Relaxed point defects in Sr2TiHfO6 (Pc)

Each is one defect in a periodic cell, named by the atoms that it adds and removes. Nearby atoms may have rearranged, and its site needn't be the most stable one. Unless it was free, the lattice is the bulk crystal's, which may come from another functional.

Hf in place of one O atom (Hf9O47Sr16Ti8, charge +6), loosely relaxed in r2SCAN:
80
Lattice="8.0015 -5.6623 5.6663 8.0015 5.6623 5.6663 -0.0201 0 11.333" pbc="T T T"
Sr 1.905 0.697 3.514
O 4.113 0.116 4.112
O 4.123 -2.647 4.441
Sr 5.956 -1.271 5.514
O 6.052 1.554 5.545
Sr 5.996 4.177 5.648
Hf 4.011 1.451 5.685
Ti 7.986 1.492 5.714
O 1.882 1.284 5.814
O 4.115 -0.21 6.884
O 7.973 2.944 6.966
O 8.405 -4.749 7.112
O 7.76 0.114 7.104
Hf 9.675 -3.089 7.325
O 4.016 2.574 7.351
O 9.87 -1.19 7.797
Sr 5.911 1.423 8.449
Sr 9.958 1.451 8.444
Sr 6.175 -4.269 8.485
Hf 3.966 -1.426 8.509
O 6.073 -1.492 8.558
Ti 7.873 -1.104 8.569
O 9.883 4.057 8.57
Ti 7.934 4.002 8.686
O 8.399 -2.885 8.993
O 11.9 0.236 9.6
O 3.877 0.306 9.666
O 7.767 2.608 9.798
O 11.752 -2.581 10.125
O 8.039 -0.138 10.066
O 7.969 5.405 10.076
O 3.936 -2.497 10.216
O 6.126 -4.109 11.085
Hf 4.027 1.429 11.278
Hf 11.965 1.398 11.331
O 9.889 1.508 11.26
Sr 9.896 -1.468 11.441
Sr 6.013 -1.423 11.398
O 14.073 1.317 11.394
Sr 6.136 4.208 11.377
O 6.009 1.337 11.499
Ti 7.999 1.376 11.469
Sr 10.036 4.097 11.482
Ti 7.936 -4.382 11.603
O 11.912 -0.309 12.405
O 3.73 -0.223 12.483
O 7.959 -2.775 12.572
O 8 2.903 12.663
O 8.08 0.081 12.805
O 11.922 2.589 12.981
O 3.596 2.39 13.174
O 14.127 -1.227 13.942
O 6.039 -1.328 13.98
Sr 9.934 -4.191 14.121
Hf 4.005 -1.456 14.107
O 9.918 -1.518 14.139
Hf 12.065 -1.382 14.109
Sr 9.92 1.439 14.135
O 9.888 4.284 14.079
Ti 7.972 -1.383 14.185
Sr 6.059 1.35 14.216
O 6 4.07 14.21
Ti 7.993 4.094 14.188
O 11.887 0.299 15.261
O 7.729 -2.898 15.441
O 8.054 2.736 15.47
O 7.969 -0.078 15.579
O 8.027 5.472 15.713
O 12.246 -2.526 15.826
Sr 10.137 -0.981 16.554
Ti 7.85 -4.35 16.659
O 9.847 -3.552 16.753
Hf 12.073 1.454 16.94
O 9.918 1.437 17.047
Sr 9.902 4.137 17.028
O 12.221 -0.261 18.093
O 15.783 0.095 18.615
O 12.017 2.539 18.648
Hf 12.015 -1.374 19.807
Sr 13.909 1.45 19.809

Hf in place of one O atom (Hf9O47Sr16Ti8, charge +5, atomic moments summing to 0.6 μB), loosely relaxed in r2SCAN:
80
Lattice="8.0015 -5.6623 5.6663 8.0015 5.6623 5.6663 -0.0201 0 11.333" pbc="T T T"
Sr 2.016 0.747 3.474
O 4.175 0.098 4.123
O 4.136 -2.646 4.461
O 6.076 1.563 5.544
Sr 6.029 -1.307 5.556
Sr 5.984 4.197 5.636
Hf 4.047 1.434 5.711
Ti 7.988 1.537 5.746
O 1.921 1.273 5.785
O 4.128 -0.236 6.88
O 7.986 3.028 6.932
O 8.369 -4.825 7.137
O 7.774 0.236 7.181
Hf 9.484 -3.086 7.313
O 4.044 2.566 7.361
O 9.872 -1.171 7.934
Sr 6.181 -4.251 8.482
Hf 3.959 -1.429 8.511
Sr 5.905 1.435 8.55
Sr 9.948 1.444 8.474
O 6.062 -1.437 8.599
Ti 7.874 -1.086 8.56
O 9.913 4.09 8.571
Ti 7.953 4.056 8.678
O 8.358 -2.905 9.056
O 11.881 0.217 9.621
O 3.847 0.287 9.679
O 7.798 2.655 9.787
O 11.784 -2.618 10.119
O 8.049 -0.117 10.07
O 8.012 5.447 10.052
O 3.932 -2.496 10.226
O 6.113 -4.148 11.09
Hf 3.972 1.437 11.295
Hf 11.962 1.395 11.333
O 9.892 1.531 11.281
Sr 9.902 -1.464 11.385
Sr 6.016 -1.412 11.384
O 14.064 1.292 11.37
Sr 6.14 4.234 11.36
O 6.001 1.345 11.469
Ti 7.981 1.376 11.459
Sr 10.016 4.112 11.469
Ti 7.957 -4.376 11.552
O 11.904 -0.317 12.409
O 7.982 -2.753 12.484
O 3.771 -0.216 12.518
O 7.967 2.909 12.65
O 8.083 0.093 12.804
O 11.971 2.563 13.007
O 3.497 2.465 13.096
O 6.056 -1.345 13.957
O 14.121 -1.211 13.981
Sr 9.92 -4.211 14.124
Hf 4.037 -1.487 14.117
O 9.921 -1.546 14.129
Hf 12.048 -1.384 14.114
Sr 9.909 1.439 14.133
O 9.887 4.258 14.055
Ti 7.976 -1.4 14.17
Sr 6.076 1.348 14.226
O 5.99 4.09 14.197
Ti 7.973 4.1 14.186
O 7.739 -2.979 15.323
O 11.855 0.29 15.268
O 8.054 2.726 15.45
O 7.97 -0.132 15.58
O 8.017 5.467 15.701
O 12.237 -2.527 15.831
Sr 10.107 -1.016 16.604
Ti 7.847 -4.327 16.652
O 9.852 -3.69 16.736
Hf 12.049 1.448 16.938
Sr 9.911 4.2 17.02
O 9.908 1.433 17.055
O 12.212 -0.264 18.093
O 15.817 0.104 18.576
O 12.018 2.519 18.657
Hf 11.963 -1.396 19.797
Sr 13.905 1.364 19.79

Hf in place of one Sr atom (Hf9O48Sr15Ti8, charge +2), loosely relaxed in r2SCAN:
80
Lattice="8.0015 -5.6623 5.6663 8.0015 5.6623 5.6663 -0.0201 0 11.333" pbc="T T T"
O 1.96 -0.646 2.847
Hf 2.257 1.412 3.371
O 4.092 0.401 3.886
O 3.802 -2.565 4.435
O 1.973 1.052 5.43
O 6.045 -4.094 5.534
Sr 6.143 -1.486 5.638
O 6.067 1.707 5.599
Ti 8.014 -4.238 5.725
Sr 6.145 4.312 5.666
Hf 4.084 1.404 5.753
Ti 8.046 1.445 5.778
O 4.204 -0.302 6.766
O 8.045 -2.745 6.867
O 8.235 2.882 7.014
O 7.796 0.082 7.07
O 3.804 2.55 7.348
O 9.92 -1.088 8.261
O 1.92 -1.255 8.406
O 6.082 4.064 8.421
Sr 6.118 -4.217 8.459
Hf 4.023 -1.426 8.5
Ti 8.071 -1.432 8.499
O 6.107 -1.65 8.595
Sr 6.146 1.438 8.572
Sr 9.895 1.384 8.571
Ti 7.976 4.326 8.568
O 8.537 -3.063 9.545
O 12.085 0.157 9.648
O 4.09 0.309 9.595
O 8.183 2.883 9.792
O 7.932 -0.125 9.913
O 11.515 -2.73 10.046
O 3.811 -2.556 10.169
O 1.874 1.232 11.099
O 6.075 -3.975 11.243
Sr 6.09 -1.389 11.316
O 9.92 1.273 11.29
Hf 3.932 1.398 11.308
Hf 12.002 1.414 11.312
O 6.037 1.593 11.315
Sr 6.14 4.207 11.313
Ti 7.962 -4.295 11.393
Sr 9.9 -1.35 11.408
Ti 8 1.403 11.436
Sr 9.913 4.189 11.414
O 4.128 -0.308 12.377
O 12.111 -0.287 12.448
O 8.156 -2.803 12.537
O 7.897 0.053 12.732
O 15.831 0.057 12.669
O 8.083 2.84 12.662
O 11.907 2.565 12.981
O 3.402 2.328 13.182
O 6.019 -1.548 14.112
Hf 3.981 -1.385 14.108
O 9.928 -1.247 14.138
O 5.981 3.934 14.114
Sr 9.836 -4.29 14.193
Sr 6.071 -4.238 14.181
Ti 7.999 -1.408 14.24
Hf 11.995 -1.404 14.173
Sr 6.177 1.388 14.19
Sr 9.94 1.417 14.218
Ti 7.991 4.196 14.246
O 12.116 0.307 15.265
O 8.048 -2.869 15.407
O 8.134 2.809 15.5
O 7.857 -0.065 15.563
O 15.748 -0.034 15.562
O 11.934 -2.497 15.922
O 9.913 1.182 16.934
Sr 9.871 -1.414 16.993
Hf 11.986 1.422 16.975
Sr 9.901 4.297 17.021
O 12.181 -0.307 18.092
O 15.864 0.065 18.369
O 11.721 2.594 18.66
Hf 11.943 -1.433 19.764
O 15.814 -0.074 21.159

Ti in place of one O atom (Hf8O47Sr16Ti9, charge +4), loosely relaxed in r2SCAN:
80
Lattice="8.0015 -5.6623 5.6663 8.0015 5.6623 5.6663 -0.0201 0 11.333" pbc="T T T"
Sr 2.09 0.821 3.402
O 4.207 0.091 4.13
O 4.141 -2.649 4.466
O 6.084 1.585 5.538
Sr 6.052 -1.316 5.564
Sr 5.985 4.213 5.63
Hf 4.057 1.429 5.722
O 1.934 1.27 5.775
Ti 7.99 1.551 5.755
O 4.141 -0.241 6.885
O 7.992 3.055 6.93
O 8.367 -4.8 7.158
O 7.778 0.25 7.159
Ti 9.392 -3.109 7.335
O 4.058 2.557 7.376
O 9.861 -1.238 7.948
Sr 6.191 -4.235 8.469
Hf 3.956 -1.43 8.518
Ti 7.89 -1.126 8.504
Sr 9.936 1.434 8.484
O 6.055 -1.437 8.596
Sr 5.907 1.419 8.593
O 9.925 4.104 8.571
Ti 7.965 4.087 8.678
O 8.357 -2.929 9.035
O 11.854 0.196 9.63
O 3.82 0.279 9.701
O 7.804 2.68 9.785
O 8.064 -0.107 10.036
O 8.039 5.469 10.042
O 11.795 -2.627 10.132
O 3.921 -2.506 10.229
O 6.109 -4.162 11.081
Hf 11.958 1.39 11.333
Hf 3.931 1.456 11.336
O 9.892 1.544 11.275
Sr 9.901 -1.454 11.361
Sr 6.018 -1.406 11.367
O 14.058 1.303 11.364
Ti 7.977 1.371 11.441
Sr 10.009 4.131 11.448
Sr 6.138 4.232 11.363
Ti 7.966 -4.375 11.527
O 5.997 1.34 11.455
O 7.991 -2.745 12.448
O 11.898 -0.319 12.418
O 3.783 -0.229 12.524
O 7.959 2.909 12.65
O 8.093 0.091 12.787
O 11.962 2.556 13.014
O 3.509 2.471 13.091
O 6.063 -1.347 13.937
O 14.121 -1.194 13.995
O 9.886 4.266 14.037
Sr 9.91 -4.216 14.134
O 9.921 -1.558 14.132
Hf 4.045 -1.496 14.122
Hf 12.039 -1.387 14.129
Sr 9.901 1.433 14.137
Ti 7.979 -1.402 14.161
Sr 6.088 1.353 14.22
O 5.988 4.101 14.203
Ti 7.971 4.116 14.196
O 7.747 -2.97 15.297
O 11.829 0.277 15.281
O 8.069 2.738 15.451
O 7.968 -0.123 15.56
O 8.031 5.49 15.701
O 12.235 -2.537 15.833
Ti 7.865 -4.273 16.684
Sr 10.061 -1.082 16.671
O 9.838 -3.704 16.803
Hf 12.038 1.434 16.942
Sr 9.911 4.221 17.016
O 9.907 1.427 17.068
O 12.206 -0.268 18.103
O 15.821 0.11 18.562
O 12.024 2.504 18.668
Hf 11.924 -1.438 19.78
Sr 13.903 1.324 19.806

Ti in place of one O atom (Hf8O47Sr16Ti9, charge +6), loosely relaxed in r2SCAN:
80
Lattice="8.0015 -5.6623 5.6663 8.0015 5.6623 5.6663 -0.0201 0 11.333" pbc="T T T"
Sr 1.94 0.755 3.465
O 4.128 0.101 4.123
O 4.128 -2.666 4.439
Sr 5.969 -1.273 5.522
O 6.059 1.551 5.553
Sr 5.994 4.176 5.641
Hf 4.02 1.444 5.697
Ti 7.982 1.506 5.724
O 1.892 1.28 5.795
O 4.12 -0.213 6.899
O 7.974 2.958 6.968
O 8.448 -4.683 7.116
O 7.778 0.133 7.117
Ti 9.662 -3.069 7.291
O 4.025 2.574 7.358
O 9.851 -1.261 7.716
Sr 9.955 1.454 8.446
Sr 6.192 -4.258 8.488
Hf 3.962 -1.431 8.513
Sr 5.907 1.411 8.484
O 6.08 -1.478 8.581
Ti 7.888 -1.118 8.556
O 9.889 4.079 8.564
Ti 7.943 4.013 8.702
O 8.435 -2.888 8.919
O 11.855 0.206 9.608
O 3.827 0.3 9.69
O 7.772 2.616 9.806
O 8.072 -0.145 10.048
O 11.77 -2.592 10.134
O 7.987 5.418 10.07
O 3.944 -2.497 10.219
O 6.128 -4.127 11.088
Hf 3.999 1.429 11.293
Hf 11.963 1.392 11.334
O 9.887 1.514 11.279
Sr 9.905 -1.462 11.434
Sr 6.015 -1.418 11.401
O 14.083 1.316 11.405
Sr 6.138 4.221 11.371
O 5.985 1.349 11.506
Ti 7.996 1.373 11.461
Sr 10.037 4.111 11.464
Ti 7.945 -4.393 11.597
O 11.919 -0.311 12.411
O 7.968 -2.775 12.545
O 3.754 -0.232 12.491
O 7.983 2.899 12.662
O 8.07 0.078 12.791
O 11.946 2.585 12.984
O 3.447 2.358 13.2
O 6.043 -1.341 13.982
O 14.133 -1.217 13.956
Sr 9.928 -4.19 14.122
Hf 4.011 -1.471 14.109
O 9.916 -1.525 14.116
Hf 12.064 -1.381 14.118
Sr 9.918 1.436 14.133
O 9.884 4.261 14.069
Ti 7.97 -1.391 14.179
Sr 6.083 1.34 14.234
O 5.974 4.059 14.193
Ti 7.988 4.095 14.186
O 11.895 0.305 15.255
O 7.742 -2.919 15.411
O 8.042 2.745 15.471
O 7.96 -0.083 15.563
O 8.042 5.49 15.728
O 12.229 -2.529 15.841
Sr 10.118 -0.966 16.558
Ti 7.863 -4.324 16.683
O 9.824 -3.469 16.823
Hf 12.066 1.449 16.935
O 9.912 1.449 17.044
Sr 9.91 4.147 17.019
O 12.207 -0.271 18.097
O 15.794 0.09 18.614
O 12.019 2.527 18.649
Hf 11.986 -1.395 19.805
Sr 13.906 1.413 19.822

Ti in place of one O atom (Hf8O47Sr16Ti9, charge +5, atomic moments summing to 0.8 μB), loosely relaxed in r2SCAN:
80
Lattice="8.0015 -5.6623 5.6663 8.0015 5.6623 5.6663 -0.0201 0 11.333" pbc="T T T"
Sr 2.027 0.807 3.412
O 4.172 0.095 4.126
O 4.124 -2.652 4.458
Sr 6.001 -1.293 5.543
O 6.074 1.556 5.548
Sr 5.981 4.19 5.633
Hf 4.039 1.434 5.71
Ti 7.988 1.533 5.745
O 1.916 1.282 5.772
O 4.116 -0.232 6.886
O 7.985 3.013 6.938
O 8.371 -4.721 7.132
O 7.785 0.198 7.151
Ti 9.497 -3.068 7.297
O 4.044 2.566 7.363
O 9.858 -1.219 7.895
Sr 6.183 -4.246 8.478
Hf 3.961 -1.431 8.515
Sr 9.955 1.446 8.469
O 6.07 -1.432 8.584
Ti 7.899 -1.093 8.561
Sr 5.899 1.422 8.555
O 9.909 4.1 8.557
Ti 7.958 4.054 8.691
O 8.358 -2.898 8.955
O 11.854 0.202 9.625
O 3.82 0.283 9.696
O 7.801 2.649 9.793
O 8.024 5.45 10.047
O 11.788 -2.618 10.127
O 8.064 -0.127 10.067
O 3.944 -2.504 10.224
O 6.121 -4.156 11.086
Hf 3.949 1.445 11.317
Hf 11.964 1.393 11.334
O 9.889 1.53 11.293
Sr 9.912 -1.458 11.405
Sr 6.013 -1.411 11.391
O 14.074 1.308 11.364
Sr 6.134 4.232 11.361
O 5.992 1.346 11.473
Ti 7.98 1.377 11.465
Sr 10.019 4.125 11.453
Ti 7.961 -4.385 11.558
O 11.915 -0.315 12.416
O 7.982 -2.759 12.489
O 3.774 -0.223 12.519
O 7.962 2.908 12.652
O 8.078 0.091 12.802
O 11.975 2.565 13.005
O 6.055 -1.349 13.967
O 14.129 -1.209 13.982
Sr 9.925 -4.205 14.127
Hf 4.03 -1.486 14.118
O 9.922 -1.543 14.126
Hf 12.051 -1.386 14.124
Sr 9.915 1.433 14.137
O 9.886 4.245 14.055
Ti 7.977 -1.398 14.178
Sr 6.079 1.344 14.229
O 5.982 4.087 14.197
Ti 7.974 4.093 14.184
O 11.859 0.285 15.274
O 7.751 -2.955 15.355
O 8.051 2.727 15.453
O 7.968 -0.122 15.573
O 8.036 5.468 15.713
O 12.236 -2.535 15.831
Sr 10.1 -1.04 16.628
Ti 7.875 -4.33 16.661
O 9.837 -3.649 16.787
Hf 12.054 1.44 16.94
Sr 9.924 4.179 17.013
O 9.912 1.434 17.054
O 12.21 -0.265 18.101
O 15.821 0.099 18.585
O 12.024 2.517 18.658
O 11.461 -3.199 18.767
Hf 11.942 -1.417 19.791
Sr 13.903 1.359 19.809

Ti in place of one Sr atom (Hf8O48Sr15Ti9, charge +2), loosely relaxed in r2SCAN:
80
Lattice="8.0015 -5.6623 5.6663 8.0015 5.6623 5.6663 -0.0201 0 11.333" pbc="T T T"
O 1.991 -1.12 2.971
O 4.687 0.491 3.811
O 3.999 -2.512 4.474
Sr 6.136 -1.485 5.634
O 1.9 1.049 5.57
O 6.041 1.859 5.551
Ti 8.017 -4.227 5.742
O 6.07 -4.126 5.718
Hf 3.871 1.426 5.682
Ti 8.169 1.45 5.819
O 4.14 -0.306 6.691
O 7.797 0.03 6.935
O 7.988 -5.652 7.005
O 8.155 -2.862 7.022
O 8.258 2.819 7.062
O 3.803 2.553 7.297
O 6.054 -1.606 8.438
Hf 4.014 -1.423 8.449
O 1.867 -1.255 8.449
O 9.922 -1.129 8.37
O 6.078 4.106 8.354
Sr 6.086 -4.208 8.457
Sr 9.858 -4.205 8.536
Sr 6.089 1.466 8.508
Ti 8.013 -1.401 8.581
Sr 9.911 1.415 8.6
Ti 8.02 4.272 8.579
O 4.081 0.275 9.559
O 12.23 0.162 9.664
O 7.869 0.025 9.79
O 8.157 -2.773 9.866
O 8.063 2.908 9.852
O 11.585 -2.67 10.086
O 3.847 -2.578 10.139
O 1.876 1.237 11.087
O 9.929 1.313 11.159
O 6.054 1.525 11.225
O 6.084 -3.939 11.338
Sr 6.075 -1.368 11.268
Sr 9.886 -1.347 11.341
Hf 3.994 1.403 11.303
Hf 11.995 1.423 11.291
Sr 6.088 4.142 11.255
Ti 7.946 -4.351 11.375
Sr 1.922 -1.36 11.359
Sr 14.084 -1.258 11.361
Ti 7.956 1.385 11.441
Sr 9.905 4.126 11.372
O 3.986 -0.3 12.381
O 12.02 -0.251 12.456
O 7.986 -0.068 12.592
O 8.236 -2.886 12.738
O 8.12 2.8 12.684
O 11.801 2.556 12.973
O 6.071 -1.685 13.934
Sr 6.032 -4.235 14.11
Ti 7.961 -1.527 14.071
Hf 4.037 -1.378 14.09
Hf 11.973 -1.395 14.142
Sr 9.863 -4.29 14.227
O 9.896 -1.188 14.249
Sr 9.891 1.37 14.188
Ti 8.016 4.174 14.216
O 5.964 3.387 14.333
Ti 6.214 1.594 15.068
O 7.539 0.288 15.344
O 12.199 0.254 15.321
O 15.773 0.045 15.519
O 8.023 -2.721 15.551
O 8.152 2.798 15.567
O 11.957 -2.58 15.778
O 9.952 1.094 16.922
Sr 9.951 -1.524 17.025
Hf 12.042 1.411 16.992
O 12.366 -0.223 18.217
O 15.735 -0.053 18.346
O 11.57 -3.004 18.491
O 11.758 2.602 18.659
Hf 11.952 -1.497 19.796
O 15.718 -0.076 21.094
